Relaxed point defects in BN (Fmm2)

Each is one defect in a periodic cell, named by the atoms that it adds and removes. Nearby atoms may have rearranged, and its site needn't be the most stable one. Unless it was free, the lattice is the bulk crystal's, which may come from another functional.

One interstitial Ag atom (AgB48N48, charge +1), loosely relaxed in r2SCAN+rVV10:
97
Lattice="-7.5061 -6.5869 0 7.5061 -6.5869 0 0 -6.5869 8.6534" pbc="T T T"
B -4.98 -6.775 0.374
B 5.003 -6.713 0.37
B -2.495 -6.56 0.367
B 0.007 -6.485 0.367
B 2.512 -6.523 0.367
B 0 -0.364 0.393
N -3.724 -9.852 1.085
N 3.782 -9.802 1.084
N -1.224 -9.644 1.088
N 1.285 -9.592 1.094
N -1.222 -3.353 1.085
N 1.281 -3.367 1.086
N 0.007 -13.364 1.813
B -4.975 -9.901 1.808
B 5.035 -9.88 1.804
B -2.476 -9.789 1.808
B 0.03 -9.671 1.815
B 2.538 -9.745 1.812
N -4.998 -6.675 1.806
N -2.496 -6.556 1.808
N 5.014 -6.645 1.806
N 0.008 -6.521 1.809
N 2.511 -6.537 1.809
B 0.03 -3.344 1.807
B 1.261 -13.26 2.533
B -1.245 -13.25 2.533
B -3.744 -6.595 2.528
B -1.243 -6.563 2.528
B 1.26 -6.564 2.528
B 3.763 -6.585 2.528
N -2.474 -9.854 3.246
N 5.033 -9.861 3.247
N 0.029 -9.821 3.246
N 2.533 -9.843 3.248
N -4.977 -9.855 3.25
N 0.029 -3.261 3.251
N -1.243 -13.16 3.969
N 1.26 -13.151 3.968
B -1.223 -9.876 3.968
B 1.282 -9.874 3.969
B 3.785 -9.862 3.97
B -6.226 -9.782 3.964
B -3.724 -9.847 3.967
B 6.283 -9.798 3.962
N -1.242 -6.654 3.972
N 1.26 -6.675 3.972
N -3.745 -6.582 3.97
N 3.762 -6.609 3.97
B -2.493 -13.168 4.69
B 0.009 -13.125 4.689
B 2.511 -13.14 4.691
B 0.008 -6.76 4.676
B -2.496 -6.653 4.687
B 2.516 -6.703 4.685
N 1.281 -9.95 5.41
N -1.224 -9.94 5.409
N 3.784 -9.863 5.414
N -3.727 -9.812 5.412
N 6.279 -9.658 5.405
N -6.224 -9.619 5.406
B 0.023 -16.084 6.098
N -4.986 -13.416 6.129
N 5.009 -13.32 6.132
N -2.494 -13.161 6.134
N 0.009 -13.079 6.132
N 2.513 -13.113 6.135
B 0.029 -9.974 6.131
B -2.474 -9.89 6.131
B 2.533 -9.927 6.133
B -4.965 -9.66 6.126
B 5.028 -9.731 6.129
N 0.006 -6.953 6.125
B 1.286 -7.003 6.834
B -1.267 -6.914 6.846
B -3.736 -13.275 6.853
B 3.76 -13.201 6.856
B -1.242 -13.097 6.854
B 1.262 -13.074 6.855
Ag 0.286 -18.125 7.558
N -2.475 -16.275 7.575
N 2.538 -16.179 7.574
N 0.025 -15.966 7.572
N 0.028 -9.992 7.575
N -2.477 -9.892 7.574
N 2.535 -9.936 7.577
B -1.248 -16.116 8.309
B 1.307 -16.042 8.315
N -6.24 -13.559 8.301
N 6.255 -13.5 8.302
N -3.748 -13.255 8.296
N 3.764 -13.185 8.298
N -1.247 -13.09 8.298
N 1.26 -13.07 8.299
B -1.224 -9.957 8.295
B 1.281 -9.978 8.296
B -3.718 -9.767 8.296
B 3.781 -9.835 8.297

One interstitial Ag atom (AgB48N48, charge -1), loosely relaxed in r2SCAN+rVV10:
97
Lattice="-7.5061 -6.5869 0 7.5061 -6.5869 0 0 -6.5869 8.6534" pbc="T T T"
B 1.25 -9.568 0
B -1.257 -3.353 0
B 1.254 -3.443 0.003
B 3.763 -3.375 0.004
N -3.743 -9.95 1.449
N -1.244 -9.714 1.442
N 3.749 -9.691 1.444
N -2.497 -6.62 1.435
N 5.03 -6.602 1.435
N 0.01 -6.484 1.436
N 2.523 -6.483 1.435
N 1.251 -3.411 1.449
N -1.259 -3.345 1.445
N 0.016 -13.511 1.455
N 1.25 -9.446 1.487
N -4.988 -6.947 1.456
B 1.265 -13.465 2.173
B -1.224 -13.304 2.155
B -5 -9.948 2.168
B -2.487 -9.862 2.162
B 4.994 -9.844 2.161
B 0.01 -9.647 2.174
B 2.493 -9.632 2.173
B -3.746 -6.731 2.157
B -1.241 -6.556 2.153
B 3.776 -6.55 2.153
B 1.268 -6.536 2.154
B -0.003 -3.351 2.168
N 1.266 -13.283 3.611
N -1.233 -13.219 3.602
N -5.004 -9.863 3.612
N -2.499 -9.878 3.611
N 5.001 -9.871 3.609
N 0.004 -9.814 3.618
N 2.503 -9.806 3.615
N -3.741 -6.635 3.603
N -1.237 -6.606 3.598
N 1.265 -6.639 3.597
N 3.767 -6.607 3.599
N 0.004 -3.27 3.612
B -2.486 -13.202 4.319
B 0.016 -13.195 4.327
B 2.517 -13.196 4.327
B -1.247 -9.881 4.332
B 1.255 -9.873 4.337
B 3.752 -9.878 4.333
B -6.253 -9.772 4.342
B -3.751 -9.827 4.332
B 6.256 -9.826 4.329
B 0.016 -6.695 4.321
B 2.516 -6.701 4.32
B -2.486 -6.614 4.321
N -1.253 -16.306 5.767
N 1.251 -16.144 5.772
N -2.491 -13.213 5.762
N 0.012 -13.089 5.768
N 2.522 -13.091 5.768
N 1.251 -9.989 5.779
N -1.255 -9.934 5.776
N 3.76 -9.942 5.777
N -3.749 -9.707 5.77
N 0.014 -6.877 5.755
N 2.52 -6.891 5.754
N -2.482 -6.615 5.764
B -0.015 -16.084 6.495
B -3.736 -13.384 6.48
B -1.243 -13.113 6.488
B 1.268 -13.057 6.49
B 3.777 -13.107 6.49
B -0.004 -9.997 6.501
B 2.508 -10.004 6.498
B -2.504 -9.816 6.497
B 5.012 -9.835 6.497
B -4.989 -9.489 6.494
B 1.267 -7.077 6.469
B -1.234 -6.775 6.483
N -2.497 -16.412 7.939
N -0.043 -15.884 7.919
N 2.542 -15.869 7.919
N -3.732 -13.445 7.92
N 6.269 -13.401 7.921
N -1.252 -13.064 7.928
N 3.783 -13.058 7.93
N 1.264 -13.003 7.929
N 2.512 -10.058 7.938
N -0.006 -10.048 7.941
N -2.507 -9.795 7.94
N 1.272 -7.362 7.898
Ag 1.282 -18.2 8.161
B -1.248 -16.188 8.644
B 3.751 -16.162 8.646
B -4.996 -13.563 8.643
B -2.498 -13.227 8.642
B 5.036 -13.205 8.642
B 0.009 -13.043 8.646
B 2.523 -13.042 8.645
B 0.038 -6.912 8.639

One interstitial Ag atom (AgB48N48, atomic moments summing to 0.6 μB), relaxed in r2SCAN+rVV10:
97
Lattice="-7.5061 -6.5869 0 7.5061 -6.5869 0 0 -6.5869 8.6534" pbc="T T T"
B -1.25 -9.626 0.003
B 3.763 -9.618 0.004
B 1.257 -9.445 0.017
B -1.253 -3.358 0.008
B 1.257 -3.44 0.008
B 3.766 -3.363 0.008
N 0.01 -13.506 1.444
N -1.239 -9.712 1.449
N 3.752 -9.705 1.45
N -4.99 -6.921 1.443
N -2.5 -6.618 1.432
N 5.026 -6.616 1.432
N 0.006 -6.484 1.432
N 2.519 -6.484 1.432
N -3.738 -9.944 1.452
N 1.255 -9.453 1.483
N -1.255 -3.352 1.451
N 1.256 -3.409 1.452
B 3.771 -6.551 2.149
B 1.263 -6.521 2.15
B 1.264 -13.45 2.166
B -1.234 -13.305 2.156
B -4.995 -9.95 2.17
B -2.487 -9.858 2.168
B 5.001 -9.853 2.168
B 0.009 -9.648 2.183
B 2.504 -9.643 2.182
B -3.745 -6.719 2.156
B -1.244 -6.551 2.15
B 0.002 -3.36 2.17
N 1.263 -13.276 3.6
N -1.237 -13.217 3.598
N -4.999 -9.872 3.612
N -2.493 -9.878 3.613
N 5.005 -9.875 3.613
N 0.006 -9.809 3.621
N 2.507 -9.805 3.619
N -3.744 -6.63 3.598
N -1.24 -6.596 3.594
N 1.263 -6.616 3.592
N 3.766 -6.596 3.593
N 0.006 -3.282 3.613
B -2.49 -13.195 4.316
B 0.013 -13.196 4.321
B 2.514 -13.196 4.321
B -1.245 -9.877 4.338
B 1.257 -9.863 4.34
B 3.758 -9.875 4.338
B -6.249 -9.79 4.335
B -3.747 -9.839 4.331
B 6.26 -9.837 4.33
B 0.013 -6.674 4.312
B 2.515 -6.675 4.311
B -2.489 -6.609 4.316
N 2.515 -6.843 5.749
N -1.246 -16.327 5.772
N 1.255 -16.184 5.772
N -2.497 -13.207 5.76
N 0.007 -13.102 5.762
N 2.517 -13.104 5.762
N 1.255 -9.968 5.782
N -1.252 -9.928 5.782
N 3.765 -9.93 5.782
N -3.747 -9.738 5.772
N 0.011 -6.84 5.75
N -2.484 -6.617 5.76
B -0.007 -16.128 6.486
B -3.741 -13.359 6.476
B -1.246 -13.123 6.482
B 1.263 -13.069 6.482
B 3.773 -13.122 6.481
B 0.001 -9.983 6.501
B 2.512 -9.984 6.5
B -2.502 -9.833 6.5
B 5.016 -9.837 6.5
B -4.987 -9.539 6.485
B 1.264 -7.01 6.454
B -1.238 -6.769 6.476
N -2.491 -16.415 7.943
N -0.024 -15.954 7.926
N 2.536 -15.947 7.925
N -3.737 -13.423 7.92
N 6.263 -13.417 7.92
N -1.25 -13.085 7.924
N 3.776 -13.084 7.923
N 1.263 -13.021 7.923
N -0.002 -10.026 7.944
N 2.514 -10.029 7.943
N -2.504 -9.819 7.943
N 1.263 -7.247 7.901
Ag 1.266 -18.153 8.201
B -4.981 -13.581 8.644
B -2.495 -13.226 8.642
B 5.022 -13.223 8.642
B 0.008 -13.048 8.642
B 2.52 -13.048 8.642
B 0.003 -6.989 8.645

One N vacancy (B48N47, charge +1), loosely relaxed in r2SCAN+rVV10:
95
Lattice="-7.5061 -6.5869 0 7.5061 -6.5869 0 0 -6.5869 8.6534" pbc="T T T"
B -3.752 -9.882 0.026
B -1.25 -9.895 0.025
B 1.252 -9.893 0.025
B 3.754 -9.879 0.026
B -1.25 -3.279 0.025
B 1.252 -3.281 0.025
N -5.033 -6.586 1.404
N -2.512 -6.587 1.415
N -0.001 -6.588 1.413
N 2.511 -6.587 1.414
N 5.035 -6.587 1.408
N -3.753 -9.881 1.47
N -1.251 -9.911 1.47
N 1.25 -9.909 1.47
N 3.753 -9.88 1.47
N -1.251 -3.264 1.47
N 1.25 -3.265 1.47
B -1.252 -13.177 2.127
B 1.252 -13.175 2.124
B -3.757 -6.587 2.14
B -1.252 -6.587 2.137
B 1.252 -6.587 2.135
B 3.757 -6.587 2.141
B -5.003 -9.872 2.191
B -2.502 -9.891 2.191
B 0 -9.895 2.192
B 2.503 -9.889 2.191
B 5.004 -9.87 2.191
B 0.001 -3.28 2.192
N -1.227 -13.174 3.542
N 1.225 -13.174 3.539
N -5.005 -9.875 3.633
N -2.503 -9.889 3.633
N 0 -9.89 3.634
N 2.501 -9.887 3.633
N 5.004 -9.873 3.633
N -3.759 -6.586 3.576
N -1.252 -6.587 3.582
N 1.253 -6.587 3.58
N 3.755 -6.587 3.577
N 0 -3.285 3.634
B -2.503 -13.175 4.284
B 0 -13.175 4.302
B 2.5 -13.174 4.284
B -2.498 -6.587 4.302
B 0.002 -6.587 4.299
B 2.497 -6.587 4.306
B -6.255 -9.878 4.354
B -3.753 -9.881 4.354
B -1.251 -9.884 4.354
B 1.252 -9.883 4.354
B 3.753 -9.88 4.354
B 6.255 -9.878 4.354
N -2.495 -13.175 5.726
N 0.001 -13.175 5.731
N 2.499 -13.174 5.726
N -1.251 -16.471 5.796
N 1.251 -16.471 5.797
N -3.753 -9.88 5.796
N -1.251 -9.877 5.796
N 1.251 -9.877 5.797
N 3.753 -9.88 5.796
N -2.497 -6.587 5.75
N -0.001 -6.587 5.752
N 2.499 -6.587 5.754
B 0 -16.473 6.516
B -3.747 -13.174 6.454
B -1.25 -13.174 6.458
B 1.255 -13.174 6.458
B 3.752 -13.174 6.455
B -5.003 -9.883 6.516
B -2.501 -9.877 6.516
B 0.001 -9.875 6.516
B 2.503 -9.878 6.516
B 5.005 -9.884 6.516
B -1.243 -6.588 6.469
B 1.242 -6.587 6.468
N -6.265 -13.173 7.942
N -3.75 -13.174 7.901
N -1.251 -13.174 7.9
N 1.254 -13.174 7.9
N 3.756 -13.174 7.902
N 6.271 -13.174 7.942
N -2.502 -16.478 7.96
N 0 -16.483 7.959
N 2.502 -16.477 7.96
N -2.502 -9.869 7.96
N 0 -9.865 7.959
N 2.502 -9.87 7.96
B -4.989 -13.173 8.617
B -2.497 -13.174 8.625
B 0.003 -13.174 8.622
B 2.503 -13.174 8.625
B 4.995 -13.174 8.619
B 0.003 -6.586 8.635

One N vacancy (B48N47, charge -1), loosely relaxed in r2SCAN+rVV10:
95
Lattice="-7.5061 -6.5869 0 7.5061 -6.5869 0 0 -6.5869 8.6534" pbc="T T T"
B -5 -6.587 0.354
B -2.502 -6.59 0.358
B 0.004 -6.589 0.362
B 2.505 -6.595 0.359
B 5.005 -6.595 0.354
B 0.004 -13.123 0.588
N -3.755 -9.885 1.087
N -1.255 -9.924 1.089
N 1.253 -9.925 1.089
N 3.752 -9.878 1.087
N 1.252 -3.251 1.088
N -1.255 -3.241 1.088
B -0.001 -9.987 1.81
B -5.006 -9.852 1.808
B -2.502 -9.914 1.807
B 2.501 -9.912 1.808
B 5.005 -9.845 1.808
N -5.071 -6.615 1.778
N -2.527 -6.596 1.803
N 0.002 -6.592 1.809
N 2.534 -6.597 1.805
N 5.077 -6.606 1.78
B -0.001 -3.189 1.812
B -1.057 -13.171 2.402
B 1.06 -13.222 2.399
B -3.809 -6.604 2.513
B -1.262 -6.593 2.527
B 1.27 -6.593 2.527
B 3.816 -6.597 2.517
N -5.005 -9.855 3.252
N -2.503 -9.91 3.252
N -0.001 -9.938 3.257
N 2.501 -9.912 3.253
N 5.003 -9.852 3.253
N -0.001 -3.248 3.258
N -1.194 -13.153 3.898
N 1.198 -13.181 3.898
B -3.753 -9.881 3.971
B -1.25 -9.922 3.973
B 1.248 -9.924 3.973
B 3.752 -9.883 3.971
B -6.258 -9.844 3.973
B 6.256 -9.843 3.973
N -3.768 -6.599 3.959
N -1.253 -6.592 3.976
N 1.258 -6.588 3.974
N 3.772 -6.586 3.963
B -2.454 -13.162 4.635
B 2.461 -13.179 4.633
B 0.002 -13.164 4.675
B -2.508 -6.593 4.697
B 0.003 -6.586 4.706
B 2.514 -6.584 4.7
N -6.257 -9.868 5.418
N -3.755 -9.876 5.415
N -1.253 -9.888 5.418
N 1.25 -9.895 5.418
N 3.751 -9.885 5.415
N 6.253 -9.871 5.418
B -0.001 -16.467 6.139
N -2.48 -13.162 6.097
N 0.003 -13.163 6.125
N 2.486 -13.174 6.097
B -5.005 -9.875 6.137
B -2.503 -9.877 6.137
B -0.001 -9.88 6.139
B 2.501 -9.885 6.138
B 5.003 -9.882 6.137
N -5.008 -13.163 6.153
N 5.008 -13.177 6.15
N -0.001 -6.577 6.156
B -3.735 -13.165 6.836
B -1.243 -13.165 6.842
B 1.251 -13.171 6.841
B 3.74 -13.177 6.839
B -1.236 -6.582 6.909
B 1.236 -6.571 6.908
N -2.503 -16.479 7.578
N -0.002 -16.494 7.581
N 2.5 -16.471 7.579
N -2.504 -9.864 7.578
N 2.5 -9.874 7.579
N -0.002 -9.849 7.58
B -1.252 -16.502 8.304
B 1.25 -16.5 8.304
N -3.741 -13.172 8.279
N -1.247 -13.172 8.292
N 1.252 -13.176 8.29
N 3.744 -13.182 8.284
B -3.755 -9.875 8.299
B 3.752 -9.884 8.299
B -1.253 -9.839 8.303
B 1.25 -9.847 8.304
N 6.279 -13.167 8.366
N -6.276 -13.147 8.365

One N vacancy (B48N47, charge +1), relaxed in HSE06:
95
Lattice="-7.5061 -6.5869 0 7.5061 -6.5869 0 0 -6.5869 8.6534" pbc="T T T"
B -3.752 -9.881 0.032
B -1.25 -9.895 0.032
B 1.252 -9.895 0.032
B 3.754 -9.88 0.032
B -1.25 -3.279 0.032
B 1.252 -3.279 0.032
N -5.038 -6.587 1.401
N -2.513 -6.587 1.407
N 0 -6.587 1.408
N 2.514 -6.587 1.409
N 5.041 -6.587 1.404
N -3.753 -9.882 1.476
N -1.25 -9.91 1.476
N 1.25 -9.908 1.476
N 3.753 -9.88 1.476
N -1.25 -3.265 1.476
N 1.25 -3.266 1.476
B -1.246 -13.173 2.119
B 1.248 -13.174 2.118
B -3.758 -6.587 2.131
B -1.253 -6.587 2.129
B 1.254 -6.587 2.128
B 3.76 -6.587 2.133
B -5.003 -9.872 2.197
B -2.502 -9.891 2.197
B 0.001 -9.897 2.198
B 2.503 -9.889 2.197
B 5.004 -9.87 2.197
B 0.001 -3.278 2.198
N -1.228 -13.175 3.532
N 1.23 -13.175 3.532
N -5.004 -9.875 3.639
N -2.502 -9.888 3.639
N 0 -9.889 3.64
N 2.502 -9.886 3.639
N 5.004 -9.873 3.639
N -3.756 -6.587 3.568
N -1.25 -6.587 3.574
N 1.253 -6.587 3.574
N 3.758 -6.587 3.569
N 0 -3.285 3.64
B -2.5 -13.174 4.278
B 0.002 -13.175 4.291
B 2.504 -13.174 4.279
B -2.497 -6.587 4.296
B 0.002 -6.587 4.294
B 2.499 -6.587 4.298
B -6.254 -9.88 4.36
B -3.753 -9.881 4.36
B -1.251 -9.882 4.36
B 1.252 -9.882 4.36
B 3.754 -9.88 4.36
B 6.256 -9.879 4.36
N -2.498 -13.174 5.719
N 0 -13.174 5.721
N 2.501 -13.174 5.72
N -2.494 -6.587 5.744
N 0 -6.587 5.747
N 2.495 -6.587 5.746
N -1.251 -16.471 5.802
N 1.251 -16.471 5.803
N -3.753 -9.88 5.803
N -1.251 -9.878 5.802
N 1.251 -9.878 5.803
N 3.753 -9.88 5.803
B -3.751 -13.174 6.447
B 1.254 -13.174 6.45
B 3.754 -13.174 6.449
B 0.001 -16.474 6.522
B -1.252 -13.174 6.45
B -5.003 -9.884 6.522
B -2.501 -9.877 6.522
B 0.001 -9.875 6.522
B 2.503 -9.877 6.522
B 5.005 -9.884 6.522
B -1.243 -6.587 6.465
B 1.243 -6.587 6.465
N -6.273 -13.174 7.937
N -3.757 -13.174 7.895
N -1.252 -13.174 7.893
N 1.253 -13.174 7.893
N 3.757 -13.174 7.897
N 6.274 -13.174 7.938
N -2.502 -16.478 7.966
N 0 -16.483 7.966
N 2.502 -16.476 7.966
N -2.502 -9.87 7.966
N 0 -9.866 7.966
N 2.502 -9.871 7.966
B -4.996 -13.174 8.613
B -2.501 -13.174 8.616
B 0.001 -13.174 8.617
B 2.502 -13.174 8.618
B 4.997 -13.174 8.614
B 0.001 -6.587 8.635

One N vacancy (B48N47, atomic moments summing to 0.4 μB), loosely relaxed in HSE06:
95
Lattice="-7.5061 -6.5869 0 7.5061 -6.5869 0 0 -6.5869 8.6534" pbc="T T T"
B -3.754 -9.883 0.025
B -1.251 -9.881 0.025
B 1.25 -9.879 0.025
B 3.753 -9.882 0.025
B -1.251 -3.298 0.025
B 1.25 -3.298 0.025
B -0.001 -13.18 0.09
N -5.061 -6.584 1.401
N -2.523 -6.587 1.418
N -0.003 -6.588 1.418
N 2.519 -6.587 1.418
N 5.056 -6.59 1.403
N -3.754 -9.883 1.468
N -1.253 -9.877 1.467
N 1.251 -9.874 1.467
N 3.752 -9.881 1.468
N -1.253 -3.302 1.467
N 1.251 -3.3 1.467
B -1.158 -13.191 2.077
B 1.15 -13.158 2.073
B -3.789 -6.586 2.132
B -1.261 -6.588 2.14
B 1.257 -6.589 2.139
B 3.784 -6.589 2.135
B -5.005 -9.881 2.188
B -2.502 -9.884 2.188
B 0 -9.894 2.187
B 2.501 -9.881 2.188
B 5.004 -9.882 2.188
B 0 -3.283 2.187
N -1.216 -13.185 3.531
N 1.209 -13.169 3.53
N -5.005 -9.877 3.631
N -2.503 -9.889 3.631
N -0.001 -9.895 3.631
N 2.501 -9.886 3.631
N 5.003 -9.877 3.632
N -3.768 -6.585 3.574
N -1.257 -6.588 3.587
N 1.252 -6.59 3.586
N 3.76 -6.592 3.576
N -0.001 -3.283 3.631
B -2.483 -13.182 4.269
B -0.003 -13.178 4.294
B 2.477 -13.172 4.267
B -2.508 -6.587 4.307
B -0.002 -6.589 4.311
B 2.503 -6.592 4.31
B -6.256 -9.874 4.351
B -3.753 -9.883 4.352
B -1.251 -9.893 4.351
B 1.25 -9.891 4.351
B 3.753 -9.882 4.352
B 6.255 -9.873 4.351
N -2.49 -13.18 5.721
N -0.001 -13.177 5.736
N 2.487 -13.174 5.72
N -1.252 -16.464 5.794
N 1.25 -16.464 5.794
N -3.754 -9.883 5.795
N -1.252 -9.89 5.794
N 1.25 -9.89 5.794
N 3.752 -9.882 5.795
N -2.5 -6.587 5.758
N -0.003 -6.59 5.762
N 2.493 -6.593 5.761
B 0 -16.463 6.515
B -3.746 -13.179 6.452
B -1.249 -13.178 6.459
B 1.247 -13.175 6.459
B 3.742 -13.173 6.454
B -5.005 -9.88 6.515
B -2.502 -9.886 6.515
B 0 -9.89 6.516
B 2.501 -9.885 6.515
B 5.004 -9.88 6.515
B -1.242 -6.588 6.497
B 1.237 -6.593 6.498
N -3.752 -13.178 7.897
N -1.256 -13.177 7.905
N 1.25 -13.175 7.905
N 3.748 -13.174 7.899
N -2.503 -16.469 7.958
N -0.001 -16.463 7.958
N 2.501 -16.467 7.958
N -6.274 -13.182 7.963
N 6.27 -13.172 7.962
N -2.503 -9.884 7.958
N -0.001 -9.889 7.958
N 2.501 -9.884 7.958
B -5 -13.177 8.622
B -2.507 -13.176 8.626
B -0.002 -13.175 8.626
B 2.503 -13.174 8.626
B 4.998 -13.175 8.623

One N vacancy (B48N47, charge -1), relaxed in HSE06:
95
Lattice="-7.5061 -6.5869 0 7.5061 -6.5869 0 0 -6.5869 8.6534" pbc="T T T"
B -5.003 -6.586 0.356
B -2.504 -6.589 0.358
B 0.002 -6.588 0.363
B 2.507 -6.594 0.359
B 5.007 -6.596 0.359
B 0.002 -13.129 0.592
N -3.755 -9.884 1.087
N -1.255 -9.915 1.087
N 1.253 -9.917 1.087
N 3.752 -9.879 1.088
N -1.254 -3.251 1.088
N 1.253 -3.26 1.087
B -0.001 -9.98 1.808
B -5.006 -9.858 1.808
B -2.501 -9.907 1.807
B 2.5 -9.906 1.808
B 5.005 -9.851 1.808
N -5.079 -6.615 1.781
N -2.531 -6.594 1.804
N 0.001 -6.59 1.811
N 2.533 -6.595 1.805
N 5.083 -6.606 1.784
B 0 -3.196 1.81
B -1.051 -13.167 2.4
B 1.054 -13.226 2.4
B -3.815 -6.602 2.511
B -1.266 -6.592 2.527
B 1.269 -6.591 2.528
B 3.817 -6.597 2.513
N -5.005 -9.861 3.252
N -2.503 -9.903 3.252
N -0.001 -9.925 3.254
N 2.501 -9.905 3.252
N 5.004 -9.859 3.252
N -0.001 -3.259 3.256
N -1.193 -13.15 3.894
N 1.198 -13.184 3.895
B -6.258 -9.853 3.973
B -3.753 -9.88 3.971
B -1.249 -9.913 3.972
B 1.248 -9.915 3.972
B 3.753 -9.883 3.971
B 6.257 -9.853 3.973
N -3.773 -6.598 3.958
N -1.255 -6.591 3.977
N 1.258 -6.588 3.977
N 3.774 -6.586 3.961
B -2.451 -13.161 4.634
B 2.457 -13.18 4.636
B 0.002 -13.164 4.672
B -2.513 -6.593 4.697
B 0.002 -6.585 4.709
B 2.516 -6.584 4.699
N -6.256 -9.873 5.417
N -3.754 -9.878 5.415
N -1.252 -9.884 5.417
N 1.25 -9.89 5.416
N 3.752 -9.885 5.415
N 6.254 -9.876 5.417
B 0 -16.469 6.139
N -2.481 -13.163 6.096
N 0.003 -13.164 6.124
N 2.485 -13.174 6.099
B -5.005 -9.877 6.137
B -2.502 -9.876 6.137
B 0 -9.878 6.138
B 2.501 -9.884 6.136
B 5.004 -9.883 6.137
N -5.008 -13.164 6.153
N 5.01 -13.177 6.15
N 0.001 -6.578 6.16
B -3.735 -13.165 6.837
B -1.244 -13.165 6.841
B 1.249 -13.172 6.843
B 3.741 -13.178 6.839
B -1.236 -6.584 6.912
B 1.239 -6.571 6.913
N -2.504 -16.477 7.578
N -0.001 -16.49 7.58
N 2.502 -16.471 7.578
N -2.503 -9.866 7.578
N -0.001 -9.853 7.579
N 2.501 -9.874 7.578
B -1.252 -16.496 8.302
B 1.251 -16.494 8.302
N -3.744 -13.172 8.28
N -1.248 -13.172 8.292
N 1.252 -13.176 8.292
N 3.747 -13.182 8.283
B -3.753 -9.876 8.3
B 1.251 -9.852 8.302
B 3.753 -9.883 8.299
B -1.251 -9.845 8.302
N 6.28 -13.168 8.369
N -6.279 -13.145 8.37

One interstitial F atom (B48FN48, charge +1), relaxed in r2SCAN+rVV10:
97
Lattice="-7.5061 -6.5869 0 7.5061 -6.5869 0 0 -6.5869 8.6534" pbc="T T T"
B -5.018 -6.886 0.025
B -2.518 -6.641 0.03
B 5.007 -6.612 0.028
B -0.011 -6.544 0.029
B 2.5 -6.534 0.029
B 0.003 -0.279 0.022
N -3.728 -9.926 1.403
N -1.228 -9.789 1.405
N 3.772 -9.757 1.404
N 1.273 -9.628 1.432
N 1.272 -3.389 1.408
N -1.233 -3.336 1.404
N -0.006 -13.387 1.471
N -5.011 -6.829 1.472
N -2.514 -6.628 1.472
N 5.002 -6.603 1.471
N -0.008 -6.547 1.472
N 2.499 -6.531 1.47
B -4.979 -9.931 2.127
B -2.471 -9.868 2.12
B 5.02 -9.856 2.124
B 0.03 -9.738 2.126
B 2.51 -9.719 2.132
B 0.019 -3.346 2.128
B 1.245 -13.342 2.191
B -1.252 -13.244 2.187
B -3.765 -6.684 2.189
B -1.263 -6.58 2.191
B 1.245 -6.557 2.191
B 3.749 -6.56 2.191
N -1.256 -13.179 3.632
N 1.244 -13.219 3.634
N -4.982 -9.871 3.569
N -2.477 -9.867 3.566
N 5.023 -9.861 3.567
N 0.021 -9.811 3.575
N 2.524 -9.797 3.579
N -3.759 -6.609 3.634
N -1.257 -6.587 3.635
N 1.244 -6.602 3.635
N 3.747 -6.576 3.635
N 0.022 -3.288 3.57
B -1.23 -9.86 4.29
B 3.773 -9.853 4.292
B -6.231 -9.826 4.295
B -3.726 -9.836 4.284
B 1.273 -9.847 4.294
B 6.273 -9.839 4.289
B -2.508 -13.168 4.355
B -0.006 -13.17 4.354
B 2.497 -13.176 4.354
B -2.508 -6.588 4.356
B -0.008 -6.632 4.358
B 2.495 -6.63 4.357
N -1.234 -16.353 5.726
N 1.275 -16.292 5.734
N -1.229 -9.898 5.734
N 1.273 -9.934 5.736
N 3.777 -9.894 5.734
N -3.725 -9.757 5.724
N -2.513 -13.182 5.798
N 5.003 -13.172 5.8
N -0.008 -13.122 5.798
N 2.496 -13.12 5.798
N -0.004 -6.732 5.799
N 2.493 -6.741 5.799
B 0.011 -16.26 6.46
B -3.761 -13.285 6.522
B -1.263 -13.146 6.52
B 1.244 -13.113 6.521
B 3.751 -13.136 6.517
B 0.02 -9.95 6.456
B 2.527 -9.946 6.456
B -2.478 -9.826 6.45
B 5.027 -9.834 6.455
B -4.97 -9.655 6.454
B 1.243 -6.863 6.524
B -1.253 -6.679 6.52
N -2.481 -16.42 7.896
N -0.001 -16.157 7.883
N 2.555 -16.121 7.881
N 0.019 -10 7.897
N 2.525 -9.991 7.896
N -2.475 -9.816 7.892
N -6.264 -13.683 7.95
N -3.766 -13.342 7.962
N 6.257 -13.31 7.963
N -1.265 -13.144 7.961
N 1.244 -13.102 7.962
N 3.755 -13.125 7.96
F 1.333 -17.972 8.5
B 1.278 -16.511 8.606
B -1.225 -16.317 8.611
B 3.78 -16.285 8.608
B 1.273 -9.994 8.619
B -1.233 -9.924 8.615
B 3.78 -9.925 8.614
